Relaxed structures from a DFT study of pyridine adsorbed on Si0.5Ge0.5(100), with OH on each dimer's Si and H on its Ge, on alternate sides of the row

They can include metastable forms and reference structures, such as a clean host or a free molecule. Learned potentials proposed many of the starting structures, and made any amorphous part.

A slab (C5Ge28H29NO4Si28), relaxed in r2SCAN+rVV10 with the first 32 atoms held:
95
Lattice="11.0667 0 0 0 11.0667 0 0 0 32" pbc="T T F"
H 3.598 0.842 5.015
H 9.121 0.841 5.006
H 4.704 1.916 5.021
H 10.257 1.954 5.036
H 0.807 3.582 5.037
H 6.372 3.599 5.017
H 1.93 4.685 5.029
H 7.483 4.721 5.046
H 9.133 6.326 5.044
H 3.584 6.371 5
H 4.724 7.489 5.036
H 10.237 7.505 5.044
H 0.831 9.102 5.049
H 6.342 9.119 5.042
H 1.928 10.234 5.017
H 7.467 10.225 5.018
Ge 2.767 0 5.959
Ge 8.3 0 5.959
Si 0 2.767 5.959
Ge 5.533 2.767 5.959
Ge 2.767 5.533 5.959
Si 8.3 5.533 5.959
Si 0 8.3 5.959
Si 5.533 8.3 5.959
Si 1.383 1.383 7.343
Ge 6.917 1.383 7.343
Si 4.15 4.15 7.343
Ge 9.683 4.15 7.343
Si 1.383 6.917 7.343
Si 6.917 6.917 7.343
Ge 4.15 9.683 7.343
Ge 9.683 9.683 7.343
Si 2.724 2.809 8.675
Si 0.048 5.519 8.703
Ge 5.537 5.528 8.723
Ge 2.757 8.27 8.739
Si 8.258 8.306 8.69
Si 5.55 11.052 8.714
Ge 0 0.04 8.761
Ge 8.331 2.738 8.787
Ge 4.124 1.394 9.988
Ge 9.666 6.907 9.993
Si 1.365 4.134 10.129
Si 6.934 4.157 10.068
Si 1.397 9.688 10.054
Si 9.713 1.393 10.223
Ge 4.163 6.911 10.22
Ge 6.907 9.673 10.166
Si 2.779 11.045 11.338
Ge 5.533 2.781 11.393
Si 8.283 5.542 11.358
Ge 11.055 8.325 11.386
Si 0.032 2.767 11.559
Ge 2.73 5.486 11.618
Si 5.542 8.305 11.626
Ge 8.339 11.063 11.64
Si 1.454 1.282 12.773
Ge 9.639 4.234 12.849
Si 6.988 6.846 12.831
Si 4.089 9.764 12.826
Ge 1.303 6.982 12.945
Si 9.77 9.617 12.931
Ge 6.833 1.431 12.957
Ge 4.225 4.099 12.98
Si 4.98 0.451 14.122
Ge 3.236 2.169 14.113
Si 10.54 6.043 14.141
Ge 8.794 7.777 14.118
Ge 2.266 8.892 14.12
Si 0.503 10.618 14.07
Ge 7.762 3.348 14.156
Si 6.056 5.136 14.162
H 2.72 2.451 15.535
O 0.079 0.052 15.6
H 8.197 3.007 15.602
H 8.363 8.137 15.551
H 2.673 8.56 15.568
O 5.294 0.034 15.706
O 10.982 5.604 15.686
O 5.741 5.714 15.654
H 5.751 10.263 15.827
H 0.677 0.697 15.99
H 10.292 5.163 16.19
H 5.18 5.145 16.268
H 5.816 2.748 17.127
N 4.277 4.112 17.208
H 2.614 5.327 17.311
C 4.798 2.911 17.466
C 3.014 4.352 17.57
C 4.093 1.907 18.113
C 2.236 3.41 18.227
H 4.556 0.944 18.277
C 2.789 2.167 18.51
H 1.217 3.649 18.503
H 2.207 1.409 19.019

A slab (C5Ge28H29NO4Si28), relaxed in r2SCAN+rVV10 with the first 32 atoms held:
95
Lattice="11.0667 0 0 0 11.0667 0 0 0 32" pbc="T T F"
H 3.598 0.842 5.015
H 9.121 0.841 5.006
H 4.704 1.916 5.021
H 10.257 1.954 5.036
H 0.807 3.582 5.037
H 6.372 3.599 5.017
H 1.93 4.685 5.029
H 7.483 4.721 5.046
H 9.133 6.326 5.044
H 3.584 6.371 5
H 4.724 7.489 5.036
H 10.237 7.505 5.044
H 0.831 9.102 5.049
H 6.342 9.119 5.042
H 1.928 10.234 5.017
H 7.467 10.225 5.018
Ge 2.767 0 5.959
Ge 8.3 0 5.959
Si 0 2.767 5.959
Ge 5.533 2.767 5.959
Ge 2.767 5.533 5.959
Si 8.3 5.533 5.959
Si 0 8.3 5.959
Si 5.533 8.3 5.959
Si 1.383 1.383 7.343
Ge 6.917 1.383 7.343
Si 4.15 4.15 7.343
Ge 9.683 4.15 7.343
Si 1.383 6.917 7.343
Si 6.917 6.917 7.343
Ge 4.15 9.683 7.343
Ge 9.683 9.683 7.343
Si 2.722 2.811 8.676
Si 0.049 5.519 8.704
Ge 5.536 5.529 8.722
Ge 2.753 8.271 8.739
Si 8.259 8.304 8.69
Si 5.549 11.053 8.714
Ge 0.003 0.04 8.761
Ge 8.331 2.738 8.785
Ge 4.12 1.394 9.988
Ge 9.669 6.909 9.997
Si 1.365 4.136 10.134
Si 6.938 4.161 10.065
Si 1.396 9.687 10.058
Si 9.72 1.4 10.219
Ge 4.155 6.908 10.216
Ge 6.906 9.671 10.162
Si 2.779 11.041 11.342
Ge 5.527 2.792 11.383
Si 8.298 5.531 11.361
Ge 11.055 8.325 11.395
Ge 8.345 -0.001 11.623
Si 0.031 2.773 11.568
Ge 2.715 5.498 11.629
Si 5.532 8.3 11.616
Si 1.452 1.279 12.774
Si 6.982 6.841 12.807
Si 4.084 9.75 12.828
Ge 6.839 1.436 12.922
Ge 9.658 4.247 12.878
Si 9.763 9.627 12.93
Ge 4.204 4.089 12.983
Ge 1.274 6.973 12.972
Si 5.02 0.42 14.09
Ge 3.263 2.126 14.101
Ge 7.775 3.33 14.149
Si 6.063 5.1 14.116
Ge 8.767 7.792 14.105
Ge 2.259 8.887 14.126
Si 0.501 10.62 14.077
Si 10.497 6.071 14.215
H 2.803 2.362 15.547
H 8.305 8.154 15.53
O 0.081 0.069 15.604
H 8.153 2.983 15.605
H 2.669 8.567 15.576
O 5.401 10.977 15.628
O 5.673 5.61 15.658
O 10.697 5.769 15.797
H 6.138 0.367 16.042
H 0.712 0.675 16.005
H 6.204 6.349 15.974
H 0.417 5.256 16.169
H 3.178 5.57 16.463
N 1.561 4.381 16.944
C 2.858 4.685 17.004
H 0.066 3.079 17.492
C 1.129 3.286 17.576
C 3.775 3.913 17.705
H 4.819 4.199 17.702
C 1.972 2.457 18.298
C 3.322 2.781 18.365
H 1.579 1.579 18.795
H 4.011 2.151 18.915

A slab (C5Ge28H29NO4Si28), relaxed in r2SCAN+rVV10 with the first 32 atoms held:
95
Lattice="11.0667 0 0 0 11.0667 0 0 0 32" pbc="T T F"
H 3.598 0.842 5.015
H 9.121 0.841 5.006
H 4.704 1.916 5.021
H 10.257 1.954 5.036
H 0.807 3.582 5.037
H 6.372 3.599 5.017
H 1.93 4.685 5.029
H 7.483 4.721 5.046
H 9.133 6.326 5.044
H 3.584 6.371 5
H 4.724 7.489 5.036
H 10.237 7.505 5.044
H 0.831 9.102 5.049
H 6.342 9.119 5.042
H 1.928 10.234 5.017
H 7.467 10.225 5.018
Ge 2.767 0 5.959
Ge 8.3 0 5.959
Si 0 2.767 5.959
Ge 5.533 2.767 5.959
Ge 2.767 5.533 5.959
Si 8.3 5.533 5.959
Si 0 8.3 5.959
Si 5.533 8.3 5.959
Si 1.383 1.383 7.343
Ge 6.917 1.383 7.343
Si 4.15 4.15 7.343
Ge 9.683 4.15 7.343
Si 1.383 6.917 7.343
Si 6.917 6.917 7.343
Ge 4.15 9.683 7.343
Ge 9.683 9.683 7.343
Si 2.724 2.81 8.676
Si 0.05 5.519 8.703
Ge 5.536 5.528 8.722
Ge 2.75 8.277 8.741
Si 8.258 8.306 8.689
Si 5.546 11.055 8.714
Ge 11.065 0.041 8.762
Ge 8.334 2.733 8.783
Ge 4.119 1.394 9.992
Ge 9.671 6.91 9.991
Si 1.367 4.135 10.132
Si 6.935 4.148 10.059
Si 1.393 9.696 10.062
Si 9.714 1.395 10.229
Ge 4.157 6.914 10.213
Ge 6.905 9.675 10.162
Si 8.292 5.528 11.34
Ge 5.536 2.777 11.392
Ge 11.051 8.331 11.393
Si 2.767 11.059 11.351
Si 0.037 2.768 11.567
Ge 2.726 5.496 11.62
Si 5.532 8.309 11.614
Ge 8.338 11.059 11.64
Si 1.453 1.296 12.805
Si 6.981 6.832 12.787
Si 4.082 9.769 12.822
Ge 9.643 4.234 12.852
Si 9.777 9.633 12.941
Ge 6.841 1.433 12.959
Ge 4.215 4.089 12.97
Ge 1.292 6.983 12.956
Si 4.999 0.444 14.111
Ge 3.251 2.171 14.137
Si 6.059 5.107 14.112
Ge 8.765 7.78 14.08
Ge 2.251 8.907 14.12
Si 0.496 10.655 14.121
Ge 7.775 3.341 14.16
Si 10.502 6.061 14.152
H 8.249 8.082 15.494
O 0.19 0.172 15.614
H 2.821 2.502 15.578
H 8.187 3.013 15.609
O 5.644 5.615 15.641
H 2.687 8.572 15.566
O 5.427 11.033 15.653
O 10.764 5.699 15.756
H 0.246 4.929 15.929
H 6.246 6.26 16.026
H 4.763 10.48 16.079
H 10.655 10.71 16.224
H 8.086 0.111 16.882
N 9.614 9.82 17.161
C 8.346 10.213 17.303
H 11 8.327 17.46
C 9.969 8.62 17.625
C 7.39 9.432 17.939
H 6.377 9.798 18.031
C 9.08 7.771 18.268
C 7.767 8.191 18.435
H 9.412 6.801 18.613
H 7.046 7.556 18.935

A slab (C5Ge28H29NO4Si28), relaxed in r2SCAN+rVV10 with the first 32 atoms held:
95
Lattice="11.0667 0 0 0 11.0667 0 0 0 32" pbc="T T F"
H 3.598 0.842 5.015
H 9.121 0.841 5.006
H 4.704 1.916 5.021
H 10.257 1.954 5.036
H 0.807 3.582 5.037
H 6.372 3.599 5.017
H 1.93 4.685 5.029
H 7.483 4.721 5.046
H 9.133 6.326 5.044
H 3.584 6.371 5
H 4.724 7.489 5.036
H 10.237 7.505 5.044
H 0.831 9.102 5.049
H 6.342 9.119 5.042
H 1.928 10.234 5.017
H 7.467 10.225 5.018
Ge 2.767 0 5.959
Ge 8.3 0 5.959
Si 0 2.767 5.959
Ge 5.533 2.767 5.959
Ge 2.767 5.533 5.959
Si 8.3 5.533 5.959
Si 0 8.3 5.959
Si 5.533 8.3 5.959
Si 1.383 1.383 7.343
Ge 6.917 1.383 7.343
Si 4.15 4.15 7.343
Ge 9.683 4.15 7.343
Si 1.383 6.917 7.343
Si 6.917 6.917 7.343
Ge 4.15 9.683 7.343
Ge 9.683 9.683 7.343
Si 2.725 2.808 8.674
Si 0.048 5.518 8.703
Ge 5.538 5.526 8.722
Ge 2.755 8.275 8.742
Si 8.255 8.309 8.686
Si 5.546 11.052 8.716
Ge 11.065 0.042 8.76
Ge 8.332 2.738 8.788
Ge 4.119 1.392 9.993
Ge 9.662 6.911 9.984
Si 1.369 4.132 10.128
Si 6.932 4.153 10.069
Si 1.396 9.698 10.057
Si 9.714 1.394 10.226
Ge 4.165 6.911 10.215
Ge 6.905 9.673 10.168
Si 8.281 5.548 11.35
Ge 5.538 2.769 11.395
Ge 11.049 8.33 11.374
Si 2.768 11.055 11.355
Ge 8.333 0.001 11.64
Si 0.038 2.766 11.562
Ge 2.734 5.487 11.613
Si 5.536 8.303 11.627
Si 1.454 1.294 12.81
Ge 9.636 4.234 12.828
Si 6.985 6.843 12.835
Si 4.081 9.762 12.825
Ge 1.288 6.977 12.925
Si 9.762 9.614 12.921
Ge 6.82 1.413 12.969
Ge 4.222 4.085 12.973
Ge 3.269 2.155 14.14
Ge 7.794 3.319 14.141
Si 6.082 5.079 14.134
Si 10.528 6.025 14.128
Ge 8.799 7.773 14.116
Ge 2.254 8.884 14.108
Si 0.487 10.611 14.074
Si 4.994 0.393 14.161
O 0.038 0.011 15.611
H 2.808 2.491 15.578
H 8.295 3.018 15.556
H 8.373 8.131 15.552
H 2.654 8.539 15.558
O 5.766 5.515 15.713
O 10.883 5.489 15.663
O 5.306 10.881 15.654
H 5.448 6.415 15.832
H 0.614 0.67 16.009
H 0.329 6.095 16.204
H 5.784 0.429 16.296
H 8.22 0.099 17.247
N 6.675 1.46 17.24
H 5.265 2.963 17.248
C 7.929 1.105 17.529
C 6.281 2.703 17.527
C 8.828 1.968 18.135
C 7.114 3.634 18.128
H 9.837 1.636 18.345
H 6.755 4.636 18.315
C 8.411 3.256 18.443
H 9.094 3.96 18.901

A slab (C5Ge28H29NO4Si28), relaxed in r2SCAN+rVV10 with the first 32 atoms held:
95
Lattice="11.0667 0 0 0 11.0667 0 0 0 32" pbc="T T F"
H 3.598 0.842 5.015
H 9.121 0.841 5.006
H 4.704 1.916 5.021
H 10.257 1.954 5.036
H 0.807 3.582 5.037
H 6.372 3.599 5.017
H 1.93 4.685 5.029
H 7.483 4.721 5.046
H 9.133 6.326 5.044
H 3.584 6.371 5
H 4.724 7.489 5.036
H 10.237 7.505 5.044
H 0.831 9.102 5.049
H 6.342 9.119 5.042
H 1.928 10.234 5.017
H 7.467 10.225 5.018
Ge 2.767 0 5.959
Ge 8.3 0 5.959
Si 0 2.767 5.959
Ge 5.533 2.767 5.959
Ge 2.767 5.533 5.959
Si 8.3 5.533 5.959
Si 0 8.3 5.959
Si 5.533 8.3 5.959
Si 1.383 1.383 7.343
Ge 6.917 1.383 7.343
Si 4.15 4.15 7.343
Ge 9.683 4.15 7.343
Si 1.383 6.917 7.343
Si 6.917 6.917 7.343
Ge 4.15 9.683 7.343
Ge 9.683 9.683 7.343
Si 2.723 2.811 8.674
Si 0.048 5.519 8.703
Ge 5.535 5.529 8.72
Ge 2.755 8.274 8.742
Si 8.258 8.306 8.689
Si 5.547 11.053 8.715
Ge 0.002 0.038 8.761
Ge 8.332 2.737 8.787
Ge 4.116 1.393 9.988
Ge 9.667 6.908 9.992
Si 1.369 4.137 10.131
Si 6.931 4.157 10.062
Si 1.396 9.691 10.063
Si 9.718 1.393 10.223
Ge 4.165 6.913 10.218
Ge 6.906 9.672 10.163
Ge 5.529 2.782 11.384
Si 8.281 5.54 11.351
Ge 11.055 8.322 11.391
Si 2.771 11.055 11.351
Si 0.038 2.767 11.561
Ge 2.729 5.496 11.621
Si 5.54 8.305 11.626
Ge 8.34 11.06 11.632
Si 1.452 1.294 12.8
Ge 9.637 4.229 12.834
Si 6.989 6.843 12.828
Si 4.085 9.764 12.824
Ge 6.833 1.43 12.936
Si 9.765 9.615 12.928
Ge 4.209 4.085 12.975
Ge 1.296 6.978 12.959
Si 5.004 0.426 14.11
Ge 3.257 2.155 14.137
Ge 7.781 3.327 14.146
Si 6.063 5.088 14.113
Si 10.526 6.012 14.145
Ge 8.803 7.767 14.117
Ge 2.255 8.908 14.113
Si 0.486 10.625 14.079
O 0.035 0.013 15.61
H 2.801 2.451 15.578
H 8.185 2.993 15.594
H 8.361 8.118 15.552
H 2.671 8.616 15.564
O 5.365 10.922 15.627
O 10.81 5.414 15.655
O 5.628 5.547 15.655
H 0.562 0.699 16.03
H 6.276 6.08 16.126
H 5.867 0.44 16.2
H 0.291 5.919 16.268
H 3.555 6.72 16.677
H 3.664 4.271 16.883
C 2.807 6.199 17.261
C 2.864 4.815 17.373
H 1.701 7.955 17.845
C 1.78 6.875 17.909
N 1.976 4.09 18.058
C 0.854 6.134 18.636
C 0.995 4.751 18.673
H 0.28 4.144 19.221
H 0.035 6.615 19.156
